Relaxed structures from a DFT study of interstitial N at the 1/2⟨111⟩ screw dislocation in Fe (Im-3m)

They can include metastable forms and reference structures, such as a clean host or a free molecule. Learned potentials proposed many of the starting structures, and made any amorphous part.

The defect in the dipole's cell (Fe405N, net moment 922.1 μB), relaxed in RPBE with the first 213 atoms held:
406
Lattice="17.6012 -18.291 1.1845 17.6012 18.291 -1.1845 0 0 7.4357" pbc="T T T"
Fe 18.175 15.226 -0.95
Fe 10.001 9.145 -0.533
Fe 13.5 7.113 -0.365
Fe 13.5 11.173 -0.357
Fe 16.994 9.142 -0.29
Fe 20.509 11.158 -0.287
Fe 16.999 13.2 -0.214
Fe 20.507 15.203 -0.15
Fe 5.326 5.087 -0.002
Fe 13.578 -1.058 0.101
Fe 8.832 3.096 0.226
Fe 8.832 7.13 0.232
Fe 4.082 -1.06 0.307
Fe 10.033 -3.1 0.448
Fe 12.335 9.144 0.402
Fe 24.094 -7.122 0.476
Fe 12.337 5.082 0.456
Fe 15.829 7.112 0.529
Fe 15.829 11.173 0.539
Fe 7.635 1 0.646
Fe 19.335 13.184 0.61
Fe 4.149 3.038 0.658
Fe 15.845 3.043 0.66
Fe 6.449 -5.12 0.797
Fe 12.371 0.982 0.752
Fe 15.905 -1.037 0.896
Fe 6.41 -1.088 1.049
Fe 7.658 5.109 0.974
Fe 19.435 -11.172 1.117
Fe 19.435 -7.112 1.126
Fe 15.928 -5.101 1.067
Fe 12.411 -3.106 1.088
Fe 11.17 7.123 1.181
Fe 11.17 11.165 1.188
Fe 22.929 -9.143 1.254
Fe 2.956 0.995 1.304
Fe 11.175 3.049 1.299
Fe 14.663 9.142 1.315
Fe 26.432 -7.129 1.424
Fe 8.831 -5.116 1.43
Fe 8.832 -1.082 1.44
Fe 14.667 5.076 1.375
Fe 18.164 11.166 1.39
Fe 14.668 13.21 1.395
Fe 21.682 13.169 1.386
Fe 18.175 15.226 1.529
Fe 14.706 0.994 1.598
Fe 6.487 3.052 1.626
Fe 5.251 -3.109 1.784
Fe 14.756 -3.084 1.84
Fe 11.251 -1.086 1.834
Fe 18.27 -9.142 1.946
Fe 18.265 -5.085 1.89
Fe 10.001 9.145 1.945
Fe 21.764 -11.173 2.012
Fe 14.754 -7.127 1.953
Fe 21.764 -7.112 2.022
Fe 1.757 -1.038 1.991
Fe 10.005 5.107 1.962
Fe 11.213 -5.118 2.063
Fe 13.5 7.113 2.113
Fe 13.5 11.173 2.122
Fe 25.263 -9.144 2.189
Fe 5.29 0.982 2.15
Fe 16.994 9.142 2.188
Fe 20.509 11.158 2.192
Fe 10.025 0.998 2.265
Fe 13.513 3.035 2.261
Fe 16.999 13.2 2.265
Fe 20.507 15.203 2.328
Fe 7.629 -3.101 2.423
Fe 5.326 5.086 2.477
Fe 17.088 -3.061 2.639
Fe 13.578 -1.058 2.58
Fe 20.597 -13.209 2.74
Fe 8.832 3.096 2.705
Fe 8.832 7.13 2.711
Fe 20.601 -9.142 2.82
Fe 17.1 -7.119 2.755
Fe 13.581 -5.117 2.77
Fe 20.597 -5.076 2.76
Fe 4.082 -1.06 2.785
Fe 24.094 -11.165 2.946
Fe 10.033 -3.1 2.927
Fe 12.337 5.082 2.934
Fe 12.335 9.143 2.881
Fe 24.094 -7.122 2.954
Fe 15.829 7.112 3.008
Fe 15.829 11.173 3.018
Fe 7.635 1 3.124
Fe 4.149 3.038 3.136
Fe 15.845 3.043 3.138
Fe 19.335 13.184 3.089
Fe 12.371 0.982 3.231
Fe 6.449 -5.12 3.276
Fe 19.419 -15.244 3.441
Fe 15.905 -1.037 3.375
Fe 15.928 -5.101 3.546
Fe 6.41 -1.088 3.527
Fe 7.658 5.109 3.453
Fe 19.435 -11.172 3.595
Fe 19.435 -7.112 3.605
Fe 12.411 -3.106 3.567
Fe 22.929 -9.143 3.732
Fe 11.17 7.123 3.659
Fe 11.17 11.165 3.667
Fe 2.956 0.995 3.783
Fe 11.175 3.049 3.777
Fe 14.663 9.142 3.793
Fe 26.432 -7.13 3.903
Fe 8.831 -5.116 3.909
Fe 8.831 -1.082 3.919
Fe 14.667 5.076 3.853
Fe 18.164 11.166 3.868
Fe 14.668 13.21 3.874
Fe 21.682 13.169 3.865
Fe 18.175 15.226 4.007
Fe 14.706 0.994 4.076
Fe 6.487 3.052 4.104
Fe 5.251 -3.109 4.263
Fe 14.755 -3.084 4.319
Fe 11.251 -1.086 4.313
Fe 18.27 -9.142 4.425
Fe 14.754 -7.127 4.431
Fe 18.265 -5.085 4.37
Fe 10.005 5.107 4.44
Fe 10.001 9.145 4.424
Fe 21.764 -11.173 4.492
Fe 21.764 -7.112 4.5
Fe 11.213 -5.118 4.542
Fe 1.757 -1.038 4.47
Fe 5.29 0.982 4.629
Fe 13.5 7.113 4.592
Fe 13.5 11.173 4.6
Fe 25.263 -9.144 4.668
Fe 10.025 0.998 4.744
Fe 13.513 3.035 4.74
Fe 16.994 9.142 4.667
Fe 20.509 11.158 4.67
Fe 16.999 13.2 4.744
Fe 20.507 15.203 4.807
Fe 7.629 -3.101 4.901
Fe 5.326 5.087 4.956
Fe 17.088 -3.061 5.119
Fe 13.578 -1.058 5.058
Fe 20.597 -13.209 5.218
Fe 17.1 -7.119 5.234
Fe 13.581 -5.117 5.249
Fe 20.597 -5.076 5.237
Fe 8.832 3.096 5.183
Fe 8.832 7.13 5.19
Fe 20.601 -9.142 5.298
Fe 4.082 -1.06 5.263
Fe 24.094 -11.165 5.425
Fe 24.094 -7.122 5.433
Fe 10.033 -3.1 5.405
Fe 12.337 5.082 5.413
Fe 12.335 9.144 5.36
Fe 15.829 7.112 5.486
Fe 15.829 11.173 5.496
Fe 7.635 1 5.603
Fe 4.149 3.038 5.614
Fe 15.845 3.043 5.617
Fe 19.335 13.184 5.568
Fe 12.371 0.982 5.71
Fe 6.449 -5.12 5.755
Fe 19.419 -15.244 5.918
Fe 15.905 -1.037 5.853
Fe 7.658 5.109 5.932
Fe 15.928 -5.101 6.024
Fe 12.411 -3.106 6.045
Fe 6.41 -1.088 6.005
Fe 19.435 -11.172 6.074
Fe 19.435 -7.112 6.084
Fe 11.17 7.123 6.138
Fe 11.17 11.165 6.146
Fe 22.929 -9.143 6.211
Fe 2.956 0.995 6.262
Fe 11.175 3.049 6.256
Fe 14.667 5.076 6.332
Fe 14.663 9.142 6.272
Fe 18.164 11.166 6.347
Fe 21.682 13.169 6.343
Fe 26.432 -7.129 6.381
Fe 8.831 -5.116 6.387
Fe 8.831 -1.082 6.398
Fe 14.668 13.21 6.353
Fe 14.706 0.994 6.555
Fe 6.487 3.052 6.583
Fe 5.251 -3.109 6.742
Fe 18.265 -5.085 6.848
Fe 14.755 -3.084 6.796
Fe 11.251 -1.086 6.792
Fe 18.27 -9.142 6.903
Fe 14.754 -7.127 6.91
Fe 1.757 -1.038 6.949
Fe 10.005 5.107 6.919
Fe 21.764 -11.173 6.969
Fe 21.764 -7.112 6.978
Fe 11.213 -5.118 7.021
Fe 25.263 -9.144 7.146
Fe 5.29 0.982 7.108
Fe 10.025 0.998 7.223
Fe 13.513 3.035 7.219
Fe 7.629 -3.101 7.38
Fe 17.088 -3.061 7.596
Fe 20.597 -13.209 7.696
Fe 17.1 -7.119 7.711
Fe 13.581 -5.117 7.726
Fe 20.597 -5.076 7.716
Fe 20.601 -9.142 7.776
Fe 24.094 -11.165 7.903
Fe 19.419 -15.244 8.397
Fe 24.057 9.144 -0.441
Fe 20.499 7.134 -0.288
Fe 20.489 3.081 -0.172
Fe 30.031 3.103 -0.16
Fe 16.994 5.086 -0.233
Fe 17.03 1.012 -0.05
Fe 17.039 17.272 -0.01
Fe 20.55 -1.003 0.072
Fe 26.421 1.063 0.23
Fe 26.425 5.115 0.235
Fe 32.316 -1.003 0.338
Fe 24.088 -3.053 0.362
Fe 10.02 -7.132 0.515
Fe 22.856 7.144 0.465
Fe 19.332 9.145 0.541
Fe 22.871 11.158 0.462
Fe 28.869 1.07 0.553
Fe 22.821 3.099 0.604
Fe 19.325 5.103 0.595
Fe 27.607 -5.109 0.682
Fe 15.848 15.241 0.689
Fe 19.349 1.032 0.77
Fe 28.834 5.124 0.827
Fe 22.883 -0.996 0.925
Fe 15.942 -13.183 1.04
Fe 19.417 -3.046 1
Fe 31.118 -3.043 0.992
Fe 27.633 -1.005 1.006
Fe 15.932 -9.139 1.115
Fe 25.238 7.132 1.145
Fe 12.404 -11.151 1.181
Fe 12.393 -7.13 1.204
Fe 22.928 -5.084 1.202
Fe 31.199 1.048 1.322
Fe 25.208 3.09 1.284
Fe 21.686 9.148 1.319
Fe 8.832 -9.148 1.419
Fe 26.433 -3.098 1.43
Fe 21.666 5.12 1.381
Fe 18.159 7.121 1.383
Fe 18.167 3.06 1.498
Fe 21.669 1.047 1.58
Fe 27.66 3.091 1.632
Fe 18.234 -17.277 1.658
Fe 29.939 -5.088 1.657
Fe 18.226 -1.017 1.714
Fe 14.775 -15.207 1.792
Fe 27.629 7.134 1.792
Fe 18.271 -13.199 1.868
Fe 14.765 -11.153 1.933
Fe 21.748 -3.04 1.881
Fe 25.236 -1.003 1.876
Fe 29.985 -0.996 1.962
Fe 24.056 9.146 2.039
Fe 11.209 -9.142 2.094
Fe 33.517 1.033 2.132
Fe 24.033 5.122 2.1
Fe 25.259 -5.107 2.173
Fe 16.994 5.086 2.245
Fe 20.5 7.132 2.19
Fe 7.643 -7.133 2.334
Fe 20.491 3.08 2.307
Fe 30.047 3.102 2.311
Fe 17.03 1.012 2.428
Fe 24 1.068 2.351
Fe 28.78 -3.057 2.505
Fe 20.551 -1.002 2.55
Fe 17.039 17.273 2.468
Fe 17.098 -15.227 2.602
Fe 13.601 -13.166 2.731
Fe 17.106 -11.163 2.741
Fe 26.445 1.063 2.679
Fe 26.443 5.115 2.692
Fe 13.578 -9.137 2.815
Fe 24.089 -3.051 2.841
Fe 32.317 -1.004 2.816
Fe 22.861 7.137 2.941
Fe 22.871 11.157 2.941
Fe 10.02 -7.131 2.994
Fe 28.892 1.055 3.02
Fe 19.333 9.145 3.019
Fe 22.837 3.099 3.075
Fe 19.323 5.102 3.072
Fe 27.606 -5.108 3.161
Fe 19.348 1.031 3.247
Fe 15.848 15.241 3.168
Fe 28.859 5.138 3.294
Fe 22.889 -0.993 3.402
Fe 15.94 -13.183 3.517
Fe 19.417 -3.046 3.479
Fe 31.118 -3.044 3.471
Fe 27.638 -1.004 3.483
Fe 15.932 -9.139 3.593
Fe 25.241 7.123 3.624
Fe 12.409 -11.143 3.658
Fe 12.394 -7.129 3.682
Fe 22.928 -5.083 3.68
Fe 25.196 3.093 3.721
Fe 31.206 1.048 3.801
Fe 21.687 9.147 3.797
Fe 8.831 -9.148 3.899
Fe 26.433 -3.092 3.909
Fe 21.66 5.118 3.856
Fe 18.159 7.121 3.861
Fe 18.165 3.06 3.977
Fe 27.836 3.085 4.006
Fe 18.235 -17.277 4.137
Fe 29.939 -5.088 4.135
Fe 21.665 1.049 4.054
Fe 18.226 -1.017 4.192
Fe 14.777 -15.206 4.271
Fe 18.271 -13.199 4.346
Fe 27.622 7.116 4.276
Fe 14.766 -11.151 4.411
Fe 21.749 -3.04 4.358
Fe 25.246 -0.988 4.36
Fe 29.988 -0.996 4.443
Fe 24.057 9.144 4.517
Fe 11.207 -9.144 4.574
Fe 33.521 1.033 4.611
Fe 24.015 5.124 4.576
Fe 25.26 -5.106 4.652
Fe 16.994 5.086 4.724
Fe 20.499 7.133 4.668
Fe 7.643 -7.133 4.813
Fe 23.981 1.06 4.829
Fe 20.479 3.081 4.782
Fe 30.078 3.1 4.799
Fe 17.03 1.012 4.907
Fe 17.039 17.273 4.947
Fe 28.778 -3.052 4.985
Fe 20.55 -1.002 5.027
Fe 17.099 -15.227 5.079
Fe 13.609 -13.165 5.209
Fe 17.106 -11.163 5.22
Fe 26.434 1.108 5.172
N 26.434 3.074 5.176
Fe 26.434 5.071 5.181
Fe 13.578 -9.138 5.294
Fe 24.09 -3.048 5.318
Fe 32.318 -1.003 5.296
Fe 22.859 7.139 5.421
Fe 22.871 11.156 5.419
Fe 10.019 -7.132 5.473
Fe 28.889 1.062 5.51
Fe 19.333 9.145 5.497
Fe 27.606 -5.107 5.639
Fe 22.79 3.097 5.552
Fe 19.321 5.103 5.552
Fe 15.848 15.241 5.647
Fe 19.346 1.031 5.726
Fe 28.852 5.126 5.787
Fe 31.118 -3.043 5.949
Fe 22.88 -0.995 5.88
Fe 15.945 -13.182 5.996
Fe 19.417 -3.046 5.957
Fe 27.623 -0.99 5.958
Fe 12.407 -11.148 6.138
Fe 15.932 -9.139 6.072
Fe 25.245 7.115 6.097
Fe 12.393 -7.131 6.161
Fe 22.928 -5.083 6.158
Fe 31.203 1.05 6.284
Fe 25.032 3.083 6.346
Fe 21.657 5.122 6.338
Fe 18.159 7.121 6.34
Fe 21.686 9.148 6.276
Fe 8.832 -9.151 6.377
Fe 26.433 -3.092 6.387
Fe 21.662 1.046 6.537
Fe 18.166 3.06 6.456
Fe 18.235 -17.277 6.615
Fe 29.939 -5.087 6.614
Fe 27.671 3.093 6.632
Fe 18.225 -1.017 6.671
Fe 27.626 7.125 6.749
Fe 14.787 -15.206 6.753
Fe 18.271 -13.199 6.825
Fe 21.749 -3.04 6.837
Fe 25.231 -1.002 6.835
Fe 14.766 -11.153 6.89
Fe 29.98 -0.994 6.921
Fe 11.208 -9.145 7.052
Fe 25.26 -5.106 7.13
Fe 33.519 1.033 7.091
Fe 24.009 5.135 7.069
Fe 7.643 -7.133 7.291
Fe 23.976 1.052 7.32
Fe 28.778 -3.055 7.462
Fe 17.1 -15.227 7.559
Fe 13.606 -13.168 7.691
Fe 17.106 -11.163 7.699
Fe 13.578 -9.139 7.772

The defect in the dipole's cell (Fe405N, net moment 921.4 μB), relaxed in RPBE with the first 198 atoms held:
406
Lattice="17.6012 -18.291 1.1845 17.6012 18.291 -1.1845 0 0 7.4357" pbc="T T T"
Fe 13.5 7.113 -0.365
Fe 16.994 9.142 -0.29
Fe 20.509 11.158 -0.287
Fe 16.999 5.085 -0.235
Fe 17.034 1.014 -0.053
Fe 20.507 15.203 -0.15
Fe 5.326 5.087 -0.002
Fe 13.578 -1.058 0.101
Fe 8.832 3.096 0.226
Fe 8.832 7.13 0.232
Fe 4.082 -1.06 0.307
Fe 10.033 -3.1 0.448
Fe 10.02 -7.131 0.517
Fe 12.337 5.082 0.456
Fe 15.829 7.112 0.529
Fe 19.336 9.142 0.537
Fe 22.871 11.155 0.459
Fe 7.635 1 0.646
Fe 19.335 13.184 0.61
Fe 4.149 3.038 0.658
Fe 15.845 3.043 0.66
Fe 6.449 -5.12 0.797
Fe 12.371 0.982 0.752
Fe 15.905 -1.037 0.896
Fe 6.41 -1.088 1.049
Fe 7.658 5.109 0.974
Fe 19.435 -11.172 1.117
Fe 15.928 -9.142 1.119
Fe 19.435 -7.112 1.126
Fe 15.928 -5.101 1.067
Fe 12.411 -3.106 1.088
Fe 12.393 -7.132 1.207
Fe 11.17 7.123 1.181
Fe 22.929 -9.143 1.254
Fe 2.956 0.995 1.304
Fe 11.175 3.049 1.299
Fe 14.663 9.142 1.315
Fe 21.691 9.143 1.312
Fe 8.831 -5.116 1.43
Fe 8.832 -1.082 1.44
Fe 14.667 5.076 1.375
Fe 18.164 7.119 1.379
Fe 18.164 11.166 1.39
Fe 21.682 13.169 1.386
Fe 14.706 0.994 1.598
Fe 6.487 3.052 1.626
Fe 5.251 -3.109 1.784
Fe 14.756 -3.084 1.84
Fe 11.251 -1.086 1.834
Fe 18.27 -9.142 1.946
Fe 18.265 -5.085 1.89
Fe 21.764 -11.173 2.012
Fe 14.754 -7.127 1.953
Fe 10.005 5.107 1.962
Fe 11.213 -5.118 2.063
Fe 13.5 7.113 2.113
Fe 5.29 0.982 2.15
Fe 16.999 5.085 2.244
Fe 16.994 9.142 2.188
Fe 20.509 11.158 2.192
Fe 7.643 -7.132 2.333
Fe 10.025 0.998 2.265
Fe 13.513 3.035 2.261
Fe 20.507 15.203 2.328
Fe 7.629 -3.101 2.423
Fe 17.034 1.014 2.425
Fe 5.326 5.086 2.477
Fe 17.088 -3.061 2.639
Fe 13.578 -1.058 2.58
Fe 20.597 -13.209 2.74
Fe 8.832 3.096 2.705
Fe 8.832 7.13 2.711
Fe 20.601 -9.142 2.82
Fe 17.1 -7.119 2.755
Fe 13.581 -5.117 2.77
Fe 4.082 -1.06 2.785
Fe 24.094 -11.165 2.946
Fe 10.033 -3.1 2.927
Fe 12.337 5.082 2.934
Fe 22.871 11.155 2.938
Fe 10.02 -7.131 2.995
Fe 15.829 7.112 3.008
Fe 19.336 9.142 3.016
Fe 7.635 1 3.124
Fe 4.149 3.038 3.136
Fe 15.845 3.043 3.138
Fe 19.335 13.184 3.089
Fe 12.371 0.982 3.231
Fe 6.449 -5.12 3.276
Fe 15.905 -1.037 3.375
Fe 15.928 -5.101 3.546
Fe 6.41 -1.088 3.527
Fe 7.658 5.109 3.453
Fe 19.435 -11.172 3.595
Fe 15.928 -9.142 3.596
Fe 19.435 -7.112 3.605
Fe 12.411 -3.106 3.567
Fe 22.929 -9.143 3.732
Fe 12.393 -7.132 3.685
Fe 11.17 7.123 3.659
Fe 2.956 0.995 3.783
Fe 11.175 3.049 3.777
Fe 14.663 9.142 3.793
Fe 21.691 9.143 3.791
Fe 8.831 -5.116 3.909
Fe 8.831 -1.082 3.919
Fe 14.667 5.076 3.853
Fe 18.164 7.119 3.858
Fe 18.164 11.166 3.868
Fe 21.682 13.169 3.865
Fe 14.706 0.994 4.076
Fe 6.487 3.052 4.104
Fe 5.251 -3.109 4.263
Fe 14.755 -3.084 4.319
Fe 11.251 -1.086 4.313
Fe 18.27 -9.142 4.425
Fe 14.754 -7.127 4.431
Fe 18.265 -5.085 4.37
Fe 10.005 5.107 4.44
Fe 21.764 -11.173 4.492
Fe 11.213 -5.118 4.542
Fe 5.29 0.982 4.629
Fe 13.5 7.113 4.592
Fe 10.025 0.998 4.744
Fe 13.513 3.035 4.74
Fe 16.999 5.085 4.722
Fe 16.994 9.142 4.667
Fe 20.509 11.158 4.67
Fe 7.643 -7.132 4.812
Fe 20.507 15.203 4.807
Fe 7.629 -3.101 4.901
Fe 17.034 1.014 4.904
Fe 5.326 5.087 4.956
Fe 17.088 -3.061 5.119
Fe 13.578 -1.058 5.058
Fe 20.597 -13.209 5.218
Fe 17.1 -7.119 5.234
Fe 13.581 -5.117 5.249
Fe 8.832 3.096 5.183
Fe 8.832 7.13 5.19
Fe 20.601 -9.142 5.298
Fe 4.082 -1.06 5.263
Fe 24.094 -11.165 5.425
Fe 10.033 -3.1 5.405
Fe 12.337 5.082 5.413
Fe 22.871 11.155 5.416
Fe 10.02 -7.131 5.474
Fe 15.829 7.112 5.486
Fe 19.336 9.142 5.494
Fe 7.635 1 5.603
Fe 4.149 3.038 5.614
Fe 15.845 3.043 5.617
Fe 19.335 13.184 5.568
Fe 12.371 0.982 5.71
Fe 6.449 -5.12 5.755
Fe 15.905 -1.037 5.853
Fe 7.658 5.109 5.932
Fe 15.928 -5.101 6.024
Fe 12.411 -3.106 6.045
Fe 6.41 -1.088 6.005
Fe 19.435 -11.172 6.074
Fe 15.928 -9.142 6.075
Fe 19.435 -7.112 6.084
Fe 11.17 7.123 6.138
Fe 22.929 -9.143 6.211
Fe 12.393 -7.132 6.164
Fe 2.956 0.995 6.262
Fe 11.175 3.049 6.256
Fe 14.667 5.076 6.332
Fe 18.164 7.119 6.337
Fe 14.663 9.142 6.272
Fe 21.691 9.143 6.27
Fe 18.164 11.166 6.347
Fe 21.682 13.169 6.343
Fe 8.831 -5.116 6.387
Fe 8.831 -1.082 6.398
Fe 14.706 0.994 6.555
Fe 6.487 3.052 6.583
Fe 5.251 -3.109 6.742
Fe 18.265 -5.085 6.848
Fe 14.755 -3.084 6.796
Fe 11.251 -1.086 6.792
Fe 18.27 -9.142 6.903
Fe 14.754 -7.127 6.91
Fe 10.005 5.107 6.919
Fe 21.764 -11.173 6.969
Fe 11.213 -5.118 7.021
Fe 5.29 0.982 7.108
Fe 10.025 0.998 7.223
Fe 13.513 3.035 7.219
Fe 7.643 -7.132 7.291
Fe 7.629 -3.101 7.38
Fe 17.088 -3.061 7.596
Fe 20.597 -13.209 7.696
Fe 17.1 -7.119 7.711
Fe 13.581 -5.117 7.726
Fe 20.601 -9.142 7.776
Fe 24.094 -11.165 7.903
Fe 18.175 15.224 -0.965
Fe 9.999 9.143 -0.542
Fe 24.055 9.149 -0.429
Fe 13.501 11.163 -0.382
Fe 20.506 7.129 -0.287
Fe 20.505 3.08 -0.161
Fe 17 13.196 -0.232
Fe 30.025 3.119 -0.122
Fe 17.035 17.272 -0.029
Fe 20.557 -0.999 0.075
Fe 24.079 -3.052 0.333
Fe 32.31 -1.004 0.299
Fe 26.411 5.125 0.315
Fe 12.334 9.14 0.394
Fe 24.091 -7.121 0.462
Fe 22.862 7.139 0.477
Fe 15.831 11.168 0.525
Fe 27.596 -5.119 0.63
Fe 27.601 -1.115 0.643
Fe 28.906 1.111 0.606
Fe 22.84 3.102 0.623
Fe 19.333 5.1 0.599
Fe 26.324 1.103 0.677
Fe 15.846 15.237 0.653
Fe 19.36 1.033 0.775
Fe 31.115 -3.06 0.915
Fe 22.888 -0.992 0.94
Fe 28.808 5.123 0.905
Fe 15.936 -13.18 1.045
Fe 19.418 -3.045 1
Fe 12.391 -11.154 1.215
Fe 22.923 -5.082 1.188
Fe 25.234 7.138 1.182
Fe 11.166 11.158 1.161
Fe 31.197 1.061 1.324
Fe 8.828 -9.144 1.439
Fe 26.428 -7.132 1.403
Fe 26.418 -3.093 1.35
Fe 25.19 3.12 1.351
Fe 21.673 5.118 1.394
Fe 14.67 13.198 1.354
Fe 18.176 3.06 1.502
Fe 18.175 15.224 1.514
Fe 29.939 -5.109 1.595
Fe 21.688 1.052 1.592
Fe 18.233 -17.276 1.653
Fe 18.23 -1.015 1.715
Fe 14.768 -15.199 1.801
Fe 29.958 -1.007 1.84
Fe 27.613 7.135 1.84
Fe 18.269 -13.198 1.869
Fe 14.757 -11.154 1.946
Fe 21.747 -3.039 1.876
Fe 25.24 -0.998 1.88
Fe 27.609 3.093 1.851
Fe 9.999 9.143 1.936
Fe 21.763 -7.112 2.017
Fe 1.758 -1.04 1.984
Fe 24.055 9.149 2.049
Fe 11.204 -9.144 2.114
Fe 25.253 -5.106 2.14
Fe 33.517 1.037 2.126
Fe 24.028 5.133 2.138
Fe 13.501 11.163 2.096
Fe 25.262 -9.144 2.182
Fe 20.506 7.129 2.191
Fe 17 13.196 2.246
Fe 20.506 3.08 2.317
Fe 28.777 -3.091 2.38
Fe 24.015 1.066 2.39
Fe 30.019 3.115 2.358
Fe 17.033 17.272 2.449
Fe 17.097 -15.223 2.602
Fe 20.558 -0.999 2.554
Fe 17.103 -11.163 2.744
Fe 13.586 -13.165 2.756
Fe 13.573 -9.142 2.826
Fe 20.595 -5.077 2.757
Fe 24.083 -3.047 2.809
Fe 32.304 -1.003 2.776
Fe 26.413 5.119 2.792
Fe 24.091 -7.121 2.941
Fe 12.334 9.14 2.872
Fe 22.862 7.139 2.956
Fe 15.832 11.167 3.004
Fe 27.597 -5.115 3.108
Fe 27.598 -1.066 3.099
Fe 26.358 1.082 3.135
Fe 28.846 1.08 3.052
Fe 22.842 3.099 3.102
Fe 19.333 5.1 3.077
Fe 15.845 15.235 3.131
Fe 19.359 1.033 3.253
Fe 19.422 -15.244 3.439
Fe 31.111 -3.057 3.391
Fe 22.891 -0.99 3.416
Fe 28.807 5.118 3.381
Fe 15.935 -13.181 3.523
Fe 19.417 -3.045 3.478
Fe 11.166 11.156 3.639
Fe 12.39 -11.155 3.694
Fe 22.923 -5.081 3.665
Fe 25.235 7.138 3.66
Fe 26.417 -3.088 3.827
Fe 31.186 1.057 3.801
Fe 25.191 3.119 3.828
Fe 14.67 13.197 3.832
Fe 8.829 -9.144 3.918
Fe 26.428 -7.13 3.881
Fe 21.674 5.117 3.872
Fe 18.175 3.06 3.981
Fe 18.175 15.224 3.992
Fe 18.234 -17.276 4.133
Fe 29.941 -5.112 4.073
Fe 21.681 1.052 4.07
Fe 18.229 -1.015 4.193
Fe 14.764 -15.2 4.28
Fe 18.269 -13.198 4.347
Fe 29.956 -1.004 4.316
Fe 27.604 3.093 4.326
Fe 27.615 7.135 4.318
Fe 14.757 -11.154 4.424
Fe 21.746 -3.037 4.353
Fe 25.238 -1.001 4.355
Fe 9.999 9.143 4.415
Fe 21.763 -7.112 4.495
Fe 1.758 -1.039 4.463
Fe 24.055 9.148 4.528
Fe 11.204 -9.144 4.592
Fe 25.255 -5.103 4.619
Fe 33.511 1.038 4.604
Fe 24.029 5.131 4.616
Fe 13.501 11.163 4.575
Fe 25.262 -9.144 4.661
Fe 20.506 7.129 4.67
Fe 17 13.196 4.725
Fe 20.504 3.08 4.796
Fe 30.021 3.116 4.835
Fe 28.776 -3.097 4.857
Fe 24.004 1.07 4.866
Fe 17.035 17.273 4.928
Fe 20.557 -0.999 5.032
Fe 17.095 -15.224 5.081
Fe 13.587 -13.162 5.235
Fe 17.103 -11.163 5.223
Fe 20.595 -5.077 5.235
Fe 13.573 -9.142 5.305
Fe 24.079 -3.05 5.285
Fe 32.307 -1.005 5.252
Fe 26.412 5.125 5.268
Fe 24.092 -7.121 5.418
Fe 22.862 7.139 5.433
Fe 12.334 9.139 5.35
Fe 28.881 1.101 5.51
Fe 15.831 11.168 5.482
Fe 27.598 -5.119 5.587
Fe 27.594 -1.116 5.553
Fe 26.297 1.111 5.582
Fe 22.837 3.102 5.58
Fe 19.333 5.1 5.556
Fe 15.846 15.236 5.61
Fe 19.36 1.033 5.732
Fe 19.422 -15.244 5.918
Fe 31.114 -3.062 5.868
Fe 22.885 -0.991 5.893
Fe 28.809 5.123 5.858
Fe 15.936 -13.18 6.002
Fe 19.417 -3.045 5.957
Fe 22.923 -5.082 6.144
Fe 25.234 7.139 6.139
Fe 11.166 11.157 6.118
Fe 12.391 -11.155 6.171
Fe 26.418 -3.094 6.306
Fe 31.19 1.061 6.279
Fe 25.185 3.123 6.307
Fe 14.67 13.197 6.311
Fe 8.829 -9.144 6.396
Fe 26.428 -7.131 6.36
Fe 21.673 5.118 6.351
Fe 21.684 1.052 6.549
Fe 18.175 3.06 6.46
Fe 18.233 -17.276 6.611
Fe 29.941 -5.112 6.552
Fe 18.229 -1.015 6.672
Fe 14.766 -15.198 6.758
Fe 18.269 -13.198 6.826
Fe 21.746 -3.038 6.833
Fe 25.194 -1.026 6.835
Fe 29.999 -1.031 6.795
N 27.605 0.379 6.811
Fe 27.606 3.143 6.806
Fe 27.614 7.135 6.797
Fe 14.757 -11.154 6.903
Fe 1.758 -1.039 6.941
Fe 21.763 -7.112 6.973
Fe 11.204 -9.144 7.07
Fe 25.262 -9.144 7.139
Fe 25.253 -5.106 7.098
Fe 33.514 1.037 7.083
Fe 24.027 5.134 7.096
Fe 28.776 -3.097 7.336
Fe 24.011 1.069 7.347
Fe 17.096 -15.223 7.559
Fe 13.587 -13.162 7.713
Fe 17.103 -11.163 7.701
Fe 20.595 -5.077 7.714
Fe 13.573 -9.142 7.783
Fe 19.422 -15.244 8.396
